Relaxed surfaces of GaTaO4 (I41md)

Miller indices refer to the conventional cell with roughly a = 6.5 Å, c = 6.0 Å. A slab's termination, or an adsorbate's site, needn't be the most stable one. Unless it was free, the lattice is the bulk crystal's, which may come from another functional.

A (110) slab with H added as an adsorbate (8 Ga, 1 H, 32 O and 8 Ta atoms, net moment 0.3 μB), relaxed in r2SCAN with the first 24 atoms held:
49
Lattice="3.3065 5.0683 0 -7.769 5.0683 0 0 0 23.7178" pbc="T T F"
O -1.326 0.886 6.133
O -3.557 5.954 6.133
O -5.303 3.504 6.162
O 0.235 3.504 6.162
Ta -0.944 2.407 7.1
Ta -3.175 7.476 7.1
Ga -4.88 5.042 7.191
Ga 0.657 5.042 7.191
O -2.776 1.865 7.9
O -5.007 6.933 7.9
O -6.667 4.354 7.993
O -1.13 4.354 7.993
O 0.075 1.753 8.532
O -2.157 6.821 8.532
O -3.812 4.359 8.607
O 1.726 4.359 8.607
Ga -3.801 2.488 9.376
Ga -6.033 7.556 9.376
Ta -2.163 4.926 9.495
Ta -4.395 9.995 9.495
O -6.126 5.83 10.308
O -0.588 5.83 10.308
O -2.198 3.254 10.385
O -4.429 8.322 10.385
O -4.97 3.244 10.84
O 0.577 3.267 10.842
O -1.117 0.759 10.925
O -3.348 5.827 10.924
Ta -4.94 4.93 11.708
Ta 0.592 4.959 11.716
Ga -1.051 2.522 11.769
Ga -3.252 7.562 11.817
O -6.59 4.351 12.628
O -1.037 4.361 12.631
O -2.688 1.76 12.689
O -4.95 6.828 12.672
O -0.017 1.898 13.244
O -3.911 4.362 13.234
O 1.67 4.385 13.309
O -2.258 6.949 13.33
Ga -7.685 5.109 13.987
Ga -2.128 5.059 14.018
Ta -6.065 7.507 13.977
Ta -3.712 2.427 14.105
O -2.546 3.52 15.071
O -6.406 6.037 15.088
O -0.818 5.991 15.1
O -4.79 8.588 15.159
H -4.283 8.373 15.945

A (110) slab (8 Ga, 32 O and 8 Ta atoms), relaxed in HSE06+D4 with the first 24 atoms held:
48
Lattice="3.3065 5.0683 0 -7.769 5.0683 0 0 0 23.7178" pbc="T T F"
O -1.326 0.886 6.133
O -3.557 5.954 6.133
O -5.303 3.504 6.162
O 0.235 3.504 6.162
Ta -0.944 2.407 7.1
Ta -3.175 7.476 7.1
Ga -4.88 5.042 7.191
Ga 0.657 5.042 7.191
O -2.776 1.865 7.9
O -5.007 6.933 7.9
O -6.667 4.354 7.993
O -1.13 4.354 7.993
O 0.075 1.753 8.532
O -2.157 6.821 8.532
O -3.812 4.359 8.607
O 1.726 4.359 8.607
Ga -3.801 2.488 9.376
Ga -6.033 7.556 9.376
Ta -2.163 4.926 9.495
Ta -4.395 9.995 9.495
O -6.126 5.83 10.308
O -0.588 5.83 10.308
O -2.198 3.254 10.385
O -4.429 8.322 10.385
O -4.967 3.263 10.812
O 0.57 3.263 10.812
O -1.121 0.759 10.89
O -3.353 5.827 10.89
Ta -4.929 4.931 11.701
Ta 0.609 4.931 11.701
Ga -1.015 2.486 11.812
Ga -3.247 7.555 11.812
O -6.569 4.348 12.581
O -1.031 4.348 12.581
O -4.915 6.808 12.66
O 0.623 6.808 12.66
O -3.894 4.341 13.188
O 1.644 4.341 13.188
O 0.01 1.854 13.276
O -2.222 6.922 13.276
Ga -7.631 5.047 13.983
Ga -2.093 5.047 13.983
Ta -3.701 2.415 14.076
Ta -5.932 7.484 14.076
O -2.517 3.506 15.001
O -6.317 5.969 15.042
O -0.78 5.969 15.042
O -4.748 8.574 15.001

A (110) slab with H added as an adsorbate (8 Ga, 1 H, 32 O and 8 Ta atoms), relaxed in HSE06+D4 with the first 24 atoms held:
49
Lattice="3.3065 5.0683 0 -7.769 5.0683 0 0 0 23.7178" pbc="T T F"
O -1.326 0.886 6.133
O -3.557 5.954 6.133
O -5.303 3.504 6.162
O 0.235 3.504 6.162
Ta -0.944 2.407 7.1
Ta -3.175 7.476 7.1
Ga -4.88 5.042 7.191
Ga 0.657 5.042 7.191
O -2.776 1.865 7.9
O -5.007 6.933 7.9
O -6.667 4.354 7.993
O -1.13 4.354 7.993
O 0.075 1.753 8.532
O -2.157 6.821 8.532
O -3.812 4.359 8.607
O 1.726 4.359 8.607
Ga -3.801 2.488 9.376
Ga -6.033 7.556 9.376
Ta -2.163 4.926 9.495
Ta -4.395 9.995 9.495
O -6.126 5.83 10.308
O -0.588 5.83 10.308
O -2.198 3.254 10.385
O -4.429 8.322 10.385
O -4.97 3.251 10.819
O 0.572 3.272 10.815
O -1.12 0.752 10.903
O -3.347 5.824 10.9
Ga -1.045 2.513 11.743
Ta -4.937 4.93 11.689
Ta 0.596 4.948 11.699
Ga -3.242 7.558 11.791
O -6.573 4.347 12.605
O -1.023 4.36 12.607
O -4.937 6.813 12.649
O 0.629 6.812 12.667
O -0.003 1.897 13.199
O -3.898 4.348 13.193
O 1.682 4.373 13.266
O -2.243 6.941 13.29
Ga -7.682 5.112 13.949
Ta -6.059 7.503 13.94
Ga -2.121 5.055 13.982
Ta -3.708 2.421 14.068
O -2.55 3.518 15.027
O -6.407 6.042 15.049
O -0.817 5.993 15.06
O -4.795 8.583 15.117
H -4.309 8.377 15.914
